Relaxed structures from a DFT study of these cases:
- (1-ethyl-1,4-cyclohexadiene)(ethylbenzene)ruthenium adsorbed on a full inhibitor layer of trimethoxy(propyl)silane (bound by Si(nPr)(OMe)3 → SiC5H13O2* + CH3O*; 1.7 per nm²) on bare TiN(100)
- the reaction [CH3O]* + Ru(PhEt)(Et-chd) → [CH3O]Ru(PhEt)* + Et-chd (Ru(PhEt)(Et-chd) = (1-ethyl-1,4-cyclohexadiene)(ethylbenzene)ruthenium) at a full inhibitor layer of trimethoxy(propyl)silane (bound by Si(nPr)(OMe)3 → SiC5H13O2* + CH3O*; 1.7 per nm²) on bare TiN(100)
- the reaction Ru(PhEt)(Et-chd) → Ru(PhEt)* + Et-chd* (Ru(PhEt)(Et-chd) = (1-ethyl-1,4-cyclohexadiene)(ethylbenzene)ruthenium) at a full inhibitor layer of trimethoxy(propyl)silane (bound by Si(nPr)(OMe)3 → SiC5H13O2* + CH3O*; 1.7 per nm²) on bare TiN(100)
- (1-ethyl-1,4-cyclohexadiene)(ethylbenzene)ruthenium adsorbed on a full inhibitor layer of trimethoxy(propyl)silane (bound by Si(nPr)(OMe)3 → SiC5H13O2* + CH3O*; 1.7 per nm²), less one molecule per cell, on bare TiN(100)
- the reaction Ru(PhEt)(Et-chd) → Ru(PhEt)* + Et-chd* (Ru(PhEt)(Et-chd) = (1-ethyl-1,4-cyclohexadiene)(ethylbenzene)ruthenium) at a full inhibitor layer of trimethoxy(propyl)silane (bound by Si(nPr)(OMe)3 → SiC5H13O2* + CH3O*; 1.7 per nm²), less one molecule per cell, on bare TiN(100)
- the reaction [CH3O]* + Ru(PhEt)(Et-chd) → [CH3O]Ru(PhEt)* + Et-chd (Ru(PhEt)(Et-chd) = (1-ethyl-1,4-cyclohexadiene)(ethylbenzene)ruthenium) at a full inhibitor layer of trimethoxy(propyl)silane (bound by Si(nPr)(OMe)3 → SiC5H13O2* + CH3O*; 1.7 per nm²), less one molecule per cell, on bare TiN(100)

They can include metastable forms and reference structures, such as a clean host or a free molecule. Learned potentials proposed many of the starting structures, and made any amorphous part.

A slab (C34H70N80O9RuSi3Ti80), relaxed in r2SCAN+rVV10 with the first 80 atoms held:
277
Lattice="13.3585 0 0 0 13.3585 0 0 0 30" pbc="T T F"
N 0 0 6
N 6.679 0 6
Ti 4.676 0.668 6
Ti 11.355 0.668 6
N 2.672 1.336 6
N 9.351 1.336 6
Ti 0.668 2.004 6
Ti 7.347 2.004 6
N 5.343 2.672 6
N 12.023 2.672 6
Ti 3.34 3.34 6
Ti 10.019 3.34 6
N 1.336 4.008 6
N 8.015 4.008 6
Ti 6.011 4.676 6
Ti 12.691 4.676 6
N 4.008 5.343 6
N 10.687 5.343 6
Ti 2.004 6.011 6
Ti 8.683 6.011 6
N 0 6.679 6
N 6.679 6.679 6
Ti 4.676 7.347 6
Ti 11.355 7.347 6
N 2.672 8.015 6
N 9.351 8.015 6
Ti 0.668 8.683 6
Ti 7.347 8.683 6
N 5.343 9.351 6
N 12.023 9.351 6
Ti 3.34 10.019 6
Ti 10.019 10.019 6
N 1.336 10.687 6
N 8.015 10.687 6
Ti 6.011 11.355 6
Ti 12.691 11.355 6
N 4.008 12.023 6
N 10.687 12.023 6
Ti 2.004 12.691 6
Ti 8.683 12.691 6
Ti 0 0 8.112
Ti 6.679 0 8.112
N 4.676 0.668 8.112
N 11.355 0.668 8.112
Ti 2.672 1.336 8.112
Ti 9.351 1.336 8.112
N 0.668 2.004 8.112
N 7.347 2.004 8.112
Ti 5.343 2.672 8.112
Ti 12.023 2.672 8.112
N 3.34 3.34 8.112
N 10.019 3.34 8.112
Ti 1.336 4.008 8.112
Ti 8.015 4.008 8.112
N 6.011 4.676 8.112
N 12.691 4.676 8.112
Ti 4.008 5.343 8.112
Ti 10.687 5.343 8.112
N 2.004 6.011 8.112
N 8.683 6.011 8.112
Ti 0 6.679 8.112
Ti 6.679 6.679 8.112
N 4.676 7.347 8.112
N 11.355 7.347 8.112
Ti 2.672 8.015 8.112
Ti 9.351 8.015 8.112
N 0.668 8.683 8.112
N 7.347 8.683 8.112
Ti 5.343 9.351 8.112
Ti 12.023 9.351 8.112
N 3.34 10.019 8.112
N 10.019 10.019 8.112
Ti 1.336 10.687 8.112
Ti 8.015 10.687 8.112
N 6.011 11.355 8.112
N 12.691 11.355 8.112
Ti 4.008 12.023 8.112
Ti 10.687 12.023 8.112
N 2.004 12.691 8.112
N 8.683 12.691 8.112
N 6.682 0.004 10.231
Ti 4.665 0.691 10.228
Ti 11.361 0.654 10.218
Ti 0.677 1.992 10.206
Ti 7.341 1.998 10.215
N 5.345 2.677 10.245
Ti 3.345 3.331 10.217
Ti 10.033 3.329 10.218
N 1.337 4.009 10.232
N 8.005 4.002 10.239
Ti 5.973 4.679 10.21
Ti 12.692 4.686 10.222
N 10.69 5.346 10.237
Ti 2.026 6.025 10.241
Ti 8.688 6.003 10.223
N 0.008 6.669 10.232
N 6.672 6.677 10.227
Ti 4.658 7.347 10.22
Ti 11.366 7.348 10.203
N 2.669 8.021 10.245
N 9.353 8.017 10.238
Ti 0.658 8.662 10.239
Ti 7.326 8.685 10.226
N 5.337 9.353 10.24
N 12.024 9.351 10.226
Ti 3.344 10.005 10.2
Ti 10.038 10.022 10.194
N 1.336 10.692 10.233
N 8.017 10.688 10.224
Ti 6.003 11.37 10.23
Ti 12.673 11.357 10.208
N 4.001 12.025 10.227
N 10.683 12.019 10.243
Ti 2.012 12.724 10.201
Ti 8.702 12.699 10.208
N 0 -0.001 10.267
N 2.671 1.345 10.263
N 9.355 1.336 10.253
N 12.035 2.667 10.272
N 4.004 5.344 10.264
N 11.339 0.679 12.23
Ti 1.361 4.012 12.221
Ti 8.037 4.099 12.218
Ti 10.658 5.256 12.22
Ti 6.666 6.664 12.216
Ti 9.238 8.028 12.219
Ti 1.264 10.711 12.196
Ti 8.036 10.697 12.203
Ti 4.012 12.123 12.198
N 4.678 0.673 12.345
Ti 9.437 1.339 12.264
N 0.691 2.024 12.299
Ti 5.243 2.713 12.275
Ti 12.055 2.689 12.348
N 3.345 3.354 12.314
N 6.03 4.675 12.317
Ti 0.088 6.643 12.271
N 4.679 7.366 12.318
Ti 2.627 7.919 12.289
N 0.657 8.696 12.343
Ti 5.476 9.348 12.285
Ti 12.041 9.447 12.257
N 10.001 10.001 12.31
N 12.703 11.343 12.35
N 8.684 12.692 12.319
Ti 6.674 13.232 12.263
Ti 13.346 0.012 12.364
N 10.018 3.348 12.374
N 12.688 4.663 12.389
N 2.007 5.996 12.414
N 8.679 6.012 12.407
N 7.354 8.684 12.413
N 6.008 11.353 12.37
Ti 10.672 11.992 12.43
N 1.991 12.698 12.366
Ti 2.643 1.328 12.512
Ti 4.023 5.373 12.488
N 3.314 10.066 12.635
N 7.379 2.028 12.661
N 11.292 7.322 12.665
Ru 11.592 0.538 14.212
Si 7.155 1.772 14.33
Si 11.635 7.485 14.317
Si 3.437 9.855 14.313
O 6.749 0.146 14.444
O 2.645 1.558 14.401
O 4.254 5.428 14.401
O 10.579 11.964 14.377
O 11.88 9.122 14.464
O 5.062 9.564 14.52
H 1.29 3.108 14.59
H 5.81 6.784 14.57
O 13.147 6.809 14.555
O 2.65 8.42 14.581
O 5.797 2.64 14.701
H 3.001 3.553 14.847
H 9.047 10.69 14.848
H 3.083 12.196 14.86
H 9.446 1.514 14.991
C 2.262 2.76 14.998
H 8.588 4.198 14.987
H 6.208 5.098 14.99
C 5.408 5.853 15.027
H 8.753 8.135 14.998
H 5.644 11.911 15.05
H 4.777 0.11 15.089
H 12.673 4.853 15.054
H 1.676 11.264 15.144
H 0.553 1.209 15.227
H 1.025 5.314 15.193
H 12.713 10.817 15.175
C 9.524 11.619 15.213
C 2.761 11.259 15.335
H 8.756 12.401 15.263
C 5.728 12.969 15.291
C 0 5.646 15.356
H 9.994 5.967 15.354
H 0.336 9.338 15.435
H 6.916 9.689 15.358
C 12.688 9.763 15.443
C 8.59 2.055 15.459
H 10.091 3.582 15.644
H 2.906 6.65 15.58
C 10.442 6.927 15.632
C 12.956 1.264 15.735
C 9.003 3.508 15.741
C 5.904 9.4 15.651
C 2.669 7.689 15.811
C 9.349 7.967 15.909
C 5.229 2.669 16.016
H 5.912 8.357 15.967
H 12.826 12.459 15.992
H 4.384 1.985 16.061
H 2.097 2.626 16.078
H 5.223 6.096 16.089
H 9.817 8.929 16.135
C 12.345 0.048 16.213
H 13.132 3.371 16.161
H 4.884 3.681 16.22
H 9.892 11.423 16.229
H 1.691 7.767 16.29
H 6.011 13.09 16.34
H 8.423 1.518 16.401
H 13.218 5.881 16.415
H 12.241 9.654 16.437
C 12.64 2.457 16.456
H 3.429 8.09 16.49
H 5.577 10.029 16.481
H 11.003 6.738 16.557
H 5.977 2.379 16.76
H 7.797 6.717 16.779
C 2.997 11.377 16.847
H 2.807 0.174 16.865
C 8.418 7.574 17.048
C 8.578 3.968 17.128
H 4.07 11.361 17.066
H 7.494 4.081 17.205
H 7.818 10.873 17.161
H 1.311 12.696 17.233
H 7.758 8.399 17.318
C 11.536 0.085 17.396
H 9.032 4.924 17.391
H 2.57 10.511 17.366
C 2.391 12.668 17.389
C 11.82 2.463 17.55
H 11.194 12.501 17.819
H 8.759 13.136 17.843
H 8.895 3.235 17.873
H 8.989 7.306 17.941
C 11.276 1.25 18.07
H 11.628 3.397 18.072
C 7.792 11.187 18.215
C 7.884 12.674 18.292
H 2.574 12.79 18.459
H 8.702 10.738 18.642
C 6.96 0.069 18.879
H 7.092 1.148 18.914
H 6.485 9.549 18.896
C 6.58 10.631 18.89
H 4.196 8.966 19.006
H 4.832 13.296 19.011
C 10.592 1.261 19.409
H 9.767 1.985 19.412
C 5.637 11.372 19.475
C 5.721 12.873 19.506
H 10.141 0.284 19.599
H 3.541 11.291 19.749
C 4.254 9.286 20.05
C 4.43 10.792 20.153
H 12.01 2.585 20.402
H 5.083 8.751 20.516
H 3.335 8.973 20.547
H 5.635 13.221 20.546
H 12.353 0.872 20.615
C 11.548 1.607 20.554
H 4.457 11.089 21.21
H 11.025 1.625 21.512

A slab (C26H58N80O9RuSi3Ti80), relaxed in r2SCAN+rVV10 with the first 80 atoms held:
257
Lattice="13.3585 0 0 0 13.3585 0 0 0 30" pbc="T T F"
N 0 0 6
N 6.679 0 6
Ti 4.676 0.668 6
Ti 11.355 0.668 6
N 2.672 1.336 6
N 9.351 1.336 6
Ti 0.668 2.004 6
Ti 7.347 2.004 6
N 5.343 2.672 6
N 12.023 2.672 6
Ti 3.34 3.34 6
Ti 10.019 3.34 6
N 1.336 4.008 6
N 8.015 4.008 6
Ti 6.011 4.676 6
Ti 12.691 4.676 6
N 4.008 5.343 6
N 10.687 5.343 6
Ti 2.004 6.011 6
Ti 8.683 6.011 6
N 0 6.679 6
N 6.679 6.679 6
Ti 4.676 7.347 6
Ti 11.355 7.347 6
N 2.672 8.015 6
N 9.351 8.015 6
Ti 0.668 8.683 6
Ti 7.347 8.683 6
N 5.343 9.351 6
N 12.023 9.351 6
Ti 3.34 10.019 6
Ti 10.019 10.019 6
N 1.336 10.687 6
N 8.015 10.687 6
Ti 6.011 11.355 6
Ti 12.691 11.355 6
N 4.008 12.023 6
N 10.687 12.023 6
Ti 2.004 12.691 6
Ti 8.683 12.691 6
Ti 0 0 8.112
Ti 6.679 0 8.112
N 4.676 0.668 8.112
N 11.355 0.668 8.112
Ti 2.672 1.336 8.112
Ti 9.351 1.336 8.112
N 0.668 2.004 8.112
N 7.347 2.004 8.112
Ti 5.343 2.672 8.112
Ti 12.023 2.672 8.112
N 3.34 3.34 8.112
N 10.019 3.34 8.112
Ti 1.336 4.008 8.112
Ti 8.015 4.008 8.112
N 6.011 4.676 8.112
N 12.691 4.676 8.112
Ti 4.008 5.343 8.112
Ti 10.687 5.343 8.112
N 2.004 6.011 8.112
N 8.683 6.011 8.112
Ti 0 6.679 8.112
Ti 6.679 6.679 8.112
N 4.676 7.347 8.112
N 11.355 7.347 8.112
Ti 2.672 8.015 8.112
Ti 9.351 8.015 8.112
N 0.668 8.683 8.112
N 7.347 8.683 8.112
Ti 5.343 9.351 8.112
Ti 12.023 9.351 8.112
N 3.34 10.019 8.112
N 10.019 10.019 8.112
Ti 1.336 10.687 8.112
Ti 8.015 10.687 8.112
N 6.011 11.355 8.112
N 12.691 11.355 8.112
Ti 4.008 12.023 8.112
Ti 10.687 12.023 8.112
N 2.004 12.691 8.112
N 8.683 12.691 8.112
N 6.681 0.005 10.228
Ti 4.662 0.691 10.224
Ti 11.351 0.657 10.236
N 9.351 1.337 10.242
Ti 0.683 1.989 10.213
Ti 7.343 2 10.204
N 5.345 2.677 10.243
Ti 3.344 3.335 10.213
Ti 10.028 3.33 10.23
N 1.335 4.007 10.23
N 8.004 4.003 10.235
Ti 5.974 4.679 10.209
Ti 12.69 4.68 10.236
N 10.692 5.346 10.238
Ti 2.023 6.025 10.24
Ti 8.69 6.001 10.222
N 0.006 6.669 10.234
N 6.673 6.677 10.228
Ti 4.657 7.349 10.218
Ti 11.366 7.347 10.193
N 2.669 8.021 10.247
N 9.352 8.015 10.238
Ti 0.659 8.664 10.238
Ti 7.327 8.687 10.226
N 12.024 9.348 10.225
N 5.338 9.354 10.237
Ti 3.345 10.003 10.187
Ti 10.04 10.021 10.192
N 1.339 10.689 10.236
N 8.02 10.687 10.22
Ti 6.005 11.368 10.224
Ti 12.674 11.352 10.221
N 4.003 12.023 10.227
Ti 2.013 12.717 10.208
Ti 8.702 12.697 10.211
N 2.67 1.345 10.263
N 12.033 2.663 10.265
N 4.003 5.347 10.26
N 10.687 12.024 10.252
N 13.357 13.357 10.256
Ti 9.401 1.346 12.235
Ti 1.362 4.008 12.221
Ti 8.042 4.1 12.218
Ti 10.656 5.251 12.221
Ti 6.665 6.663 12.214
Ti 9.24 8.026 12.216
Ti 1.27 10.706 12.202
Ti 8.039 10.7 12.199
Ti 4.008 12.122 12.199
N 4.684 0.672 12.338
N 0.673 2.006 12.319
Ti 5.233 2.724 12.268
Ti 12.037 2.69 12.296
N 3.342 3.36 12.305
N 6.026 4.678 12.321
Ti 0.084 6.63 12.273
N 4.68 7.369 12.314
Ti 2.628 7.918 12.29
N 0.659 8.691 12.346
Ti 5.481 9.352 12.278
Ti 12.043 9.455 12.259
N 10.003 9.997 12.299
N 8.678 12.695 12.324
Ti 6.671 13.232 12.255
Ti 0.024 13.337 12.295
N 11.342 0.676 12.363
N 10.011 3.337 12.393
N 12.689 4.662 12.393
N 2.004 5.996 12.409
N 8.679 6.014 12.404
N 7.357 8.684 12.412
N 12.707 11.341 12.362
N 6.01 11.354 12.366
Ti 10.671 12.003 12.417
N 2.005 12.693 12.381
Ti 2.66 1.327 12.486
Ti 4.019 5.378 12.485
N 7.366 2.03 12.659
N 11.29 7.316 12.675
N 3.322 10.069 12.669
Si 7.108 1.796 14.321
Si 11.635 7.492 14.324
Si 3.478 9.834 14.339
Ru 11.542 0.367 14.447
O 2.741 1.581 14.385
O 4.219 5.453 14.399
O 10.549 11.88 14.374
O 6.746 0.161 14.455
H 1.463 3.209 14.515
O 11.898 9.13 14.456
O 5.111 9.555 14.524
H 12.871 3.015 14.567
O 13.139 6.803 14.575
H 5.728 6.853 14.592
O 2.697 8.394 14.589
O 5.729 2.632 14.685
H 8.882 10.746 14.709
H 0.918 0.929 14.839
H 8.279 4.296 14.841
H 3.156 3.547 14.899
C 2.377 2.788 14.981
H 6.178 5.173 14.986
C 5.358 5.905 15.036
H 5.604 11.943 15.03
H 3.098 12.153 14.985
H 4.773 0.16 15.098
H 9.39 1.688 15.086
C 12.472 2.218 15.189
H 12.637 4.891 15.211
H 1.008 5.292 15.195
H 9.77 6.183 15.249
H 9.027 8.584 15.187
H 6.837 8.726 15.203
H 0.428 9.428 15.226
H 12.668 10.836 15.22
C 9.43 11.592 15.159
H 8.746 12.443 15.238
C 13.302 1.033 15.302
C 5.715 12.995 15.288
C 0.01 5.671 15.414
C 12.76 9.765 15.391
H 1.752 11.171 15.405
C 8.483 2.199 15.471
H 9.833 3.866 15.513
C 2.849 11.191 15.454
C 8.761 3.701 15.637
H 2.815 6.625 15.607
C 10.407 6.985 15.637
C 6.005 9.307 15.598
C 2.617 7.675 15.821
H 2.11 2.641 16.04
C 5.227 2.691 16.025
H 6.394 10.25 15.996
C 12.748 0.003 16.112
H 4.392 2.003 16.131
H 5.167 6.124 16.101
C 9.544 8.181 16.067
H 4.886 3.705 16.224
H 1.621 7.804 16.25
H 9.733 11.275 16.165
H 13.254 12.416 16.249
H 5.994 13.092 16.342
H 8.317 1.728 16.448
C 11.77 2.642 16.413
H 5.524 8.744 16.4
H 10.193 8.991 16.406
H 12.456 9.528 16.418
H 13.316 5.962 16.467
H 10.927 6.567 16.509
H 3.361 8.04 16.535
C 11.454 0.305 16.657
H 6.013 2.428 16.738
H 11.764 3.681 16.734
H 7.773 7.158 16.808
C 3.297 11.217 16.921
C 8.308 4.244 16.987
H 7.223 4.35 17.04
H 4.389 11.159 16.979
H 3.165 0.012 17.106
H 10.915 12.853 17.141
C 11.249 1.665 17.176
H 8.743 5.222 17.186
C 8.529 7.866 17.156
H 2.922 10.331 17.445
H 8.016 8.773 17.484
C 2.824 12.478 17.638
H 1.733 12.527 17.669
H 8.619 3.573 17.788
H 9.016 7.428 18.031
C 10.649 1.853 18.533
H 9.651 1.392 18.564
H 10.515 2.92 18.73
H 3.193 12.523 18.664
H 11.65 0.161 19.467
C 11.508 1.229 19.638
H 12.496 1.693 19.658
H 11.045 1.358 20.619

A slab (C28H54N80O6RuSi2Ti80), relaxed in r2SCAN+rVV10 with the first 80 atoms held:
251
Lattice="13.3585 0 0 0 13.3585 0 0 0 30" pbc="T T F"
N 0 0 6
N 6.679 0 6
Ti 4.676 0.668 6
Ti 11.355 0.668 6
N 2.672 1.336 6
N 9.351 1.336 6
Ti 0.668 2.004 6
Ti 7.347 2.004 6
N 5.343 2.672 6
N 12.023 2.672 6
Ti 3.34 3.34 6
Ti 10.019 3.34 6
N 1.336 4.008 6
N 8.015 4.008 6
Ti 6.011 4.676 6
Ti 12.691 4.676 6
N 4.008 5.343 6
N 10.687 5.343 6
Ti 2.004 6.011 6
Ti 8.683 6.011 6
N 0 6.679 6
N 6.679 6.679 6
Ti 4.676 7.347 6
Ti 11.355 7.347 6
N 2.672 8.015 6
N 9.351 8.015 6
Ti 0.668 8.683 6
Ti 7.347 8.683 6
N 5.343 9.351 6
N 12.023 9.351 6
Ti 3.34 10.019 6
Ti 10.019 10.019 6
N 1.336 10.687 6
N 8.015 10.687 6
Ti 6.011 11.355 6
Ti 12.691 11.355 6
N 4.008 12.023 6
N 10.687 12.023 6
Ti 2.004 12.691 6
Ti 8.683 12.691 6
Ti 0 0 8.112
Ti 6.679 0 8.112
N 4.676 0.668 8.112
N 11.355 0.668 8.112
Ti 2.672 1.336 8.112
Ti 9.351 1.336 8.112
N 0.668 2.004 8.112
N 7.347 2.004 8.112
Ti 5.343 2.672 8.112
Ti 12.023 2.672 8.112
N 3.34 3.34 8.112
N 10.019 3.34 8.112
Ti 1.336 4.008 8.112
Ti 8.015 4.008 8.112
N 6.011 4.676 8.112
N 12.691 4.676 8.112
Ti 4.008 5.343 8.112
Ti 10.687 5.343 8.112
N 2.004 6.011 8.112
N 8.683 6.011 8.112
Ti 0 6.679 8.112
Ti 6.679 6.679 8.112
N 4.676 7.347 8.112
N 11.355 7.347 8.112
Ti 2.672 8.015 8.112
Ti 9.351 8.015 8.112
N 0.668 8.683 8.112
N 7.347 8.683 8.112
Ti 5.343 9.351 8.112
Ti 12.023 9.351 8.112
N 3.34 10.019 8.112
N 10.019 10.019 8.112
Ti 1.336 10.687 8.112
Ti 8.015 10.687 8.112
N 6.011 11.355 8.112
N 12.691 11.355 8.112
Ti 4.008 12.023 8.112
Ti 10.687 12.023 8.112
N 2.004 12.691 8.112
N 8.683 12.691 8.112
N 6.687 0.004 10.245
Ti 11.346 0.638 10.205
Ti 4.688 0.677 10.238
N 2.67 1.339 10.236
N 9.346 1.336 10.24
Ti 0.665 2.003 10.201
Ti 7.335 1.997 10.19
N 5.345 2.67 10.24
N 12.027 2.668 10.234
Ti 10.02 3.335 10.228
Ti 3.36 3.357 10.221
N 1.338 4.007 10.231
N 8.004 3.999 10.241
Ti 5.979 4.668 10.22
Ti 12.694 4.703 10.221
N 10.689 5.349 10.236
Ti 2.017 6.011 10.214
Ti 8.684 6.007 10.23
N 0.007 6.681 10.235
N 6.675 6.677 10.232
Ti 4.669 7.319 10.202
Ti 11.359 7.352 10.197
N 2.672 8.018 10.237
N 9.356 8.021 10.24
Ti 0.644 8.675 10.241
Ti 7.349 8.684 10.213
N 5.344 9.347 10.237
N 12.02 9.35 10.243
Ti 3.346 10.014 10.207
Ti 10.046 10.039 10.223
N 1.332 10.684 10.239
N 8.018 10.686 10.237
Ti 6.012 11.378 10.234
Ti 12.667 11.35 10.223
N 4.005 12.024 10.236
Ti 2.004 12.686 10.21
Ti 8.694 12.692 10.222
N 0.001 13.356 10.232
N 4.003 5.344 10.265
N 10.685 12.024 10.265
Ti 2.646 1.306 12.217
Ti 9.452 1.321 12.227
Ti 12.048 2.685 12.216
Ti 1.352 3.983 12.215
Ti 8.044 4.092 12.221
Ti 10.661 5.249 12.22
Ti 6.655 6.671 12.217
Ti 2.689 8.036 12.223
Ti 9.244 8.023 12.227
Ti 5.358 9.368 12.227
Ti 1.366 10.686 12.223
Ti 8.038 10.683 12.222
Ti 3.984 12.016 12.227
Ti 13.342 13.347 12.223
Ti 5.21 2.733 12.281
N 6.017 4.682 12.337
Ti 0.126 6.632 12.269
N 4.679 7.369 12.34
Ti 12.042 9.484 12.287
N 10.006 10.01 12.347
N 8.683 12.695 12.339
Ti 6.643 13.225 12.288
N 4.663 0.661 12.372
N 11.371 0.686 12.359
N 0.667 1.998 12.361
N 3.312 3.327 12.375
N 10.024 3.33 12.409
N 12.697 4.666 12.381
N 2.009 6.017 12.371
N 8.674 6.011 12.403
N 0.675 8.694 12.364
N 7.337 8.681 12.395
N 3.34 10.018 12.386
N 6.004 11.337 12.411
N 12.71 11.364 12.37
N 2 12.689 12.393
Ti 3.985 5.385 12.519
Ti 10.665 12.035 12.526
N 7.388 2.033 12.693
N 11.307 7.303 12.672
Si 7.017 1.869 14.334
Si 11.685 7.428 14.317
O 4.072 5.436 14.42
O 10.661 12.051 14.427
O 6.822 0.221 14.504
O 5.538 2.62 14.485
O 13.219 6.788 14.512
O 11.858 9.074 14.483
H 8.688 7.388 14.747
H 9.857 1.285 14.929
H 6.076 5.318 14.915
H 8.694 11.931 15.029
H 0.998 2.414 15.103
H 5.339 6.936 15.069
H 9.614 10.406 15.103
H 1.248 0.673 15.21
H 8.532 3.517 15.236
H 13.116 4.812 15.158
H 1.365 5.595 15.205
C 5.149 5.852 15.188
C 9.684 11.497 15.242
H 12.978 1.342 15.29
H 3.939 1.553 15.253
H 0.338 9.607 15.268
H 2.384 12.224 15.29
H 5.092 12.767 15.293
H 3.864 3.341 15.385
H 10.42 5.647 15.405
C 0.297 5.739 15.38
H 2.308 9.738 15.431
H 12.368 10.79 15.44
C 4.509 2.465 15.46
C 12.633 9.736 15.477
C 6.153 12.853 15.529
C 0.656 1.505 15.601
C 8.195 2.536 15.606
C 10.557 6.719 15.616
H 6.588 11.855 15.581
C 9.19 7.401 15.725
C 9.408 1.639 15.87
H 3.996 9.904 15.897
H 9.328 8.456 15.984
H 10.914 3.173 16.14
C 2.967 10.222 16.156
C 2.755 11.719 16.179
H 4.967 5.672 16.258
H 9.903 11.687 16.306
H 9.079 0.728 16.378
H 0.134 6.023 16.423
H 4.943 2.402 16.463
H 7.668 2.747 16.546
H 8.093 5.69 16.474
H 3.049 7.382 16.468
H 12.414 9.317 16.463
H 12.461 12.85 16.456
H 6.272 13.347 16.498
H 11.069 6.757 16.588
C 10.481 2.334 16.695
C 8.275 6.734 16.743
H 7.307 7.237 16.799
H 11.288 1.647 16.956
H 3.608 0.14 17.118
C 0.8 1.626 17.109
C 3.453 12.427 17.194
H 0.973 8.474 17.291
H 1.826 1.922 17.355
C 12.923 12.753 17.433
H 0.162 2.445 17.468
C 2.827 7.413 17.537
H 10.065 2.731 17.625
C 2.547 9.901 17.579
H 8.724 6.748 17.739
H 5.202 11.14 17.668
H 2.38 6.453 17.806
H 11.993 10.848 17.838
C 0.471 0.386 17.9
C 1.893 8.579 17.874
Ru 1.578 11.825 17.989
H 3.775 7.508 18.072
C 4.311 11.601 18.132
C 12.673 11.604 18.202
C 3.255 10.613 18.582
H 1.608 8.543 18.931
H 4.652 12.207 18.973
C 1.017 0.257 19.218
C 13.317 11.436 19.458
H 1.668 1.037 19.597
H 3.25 10.248 19.606
H 13.16 10.53 20.029
C 0.752 12.481 19.995
H 1.211 12.368 20.97
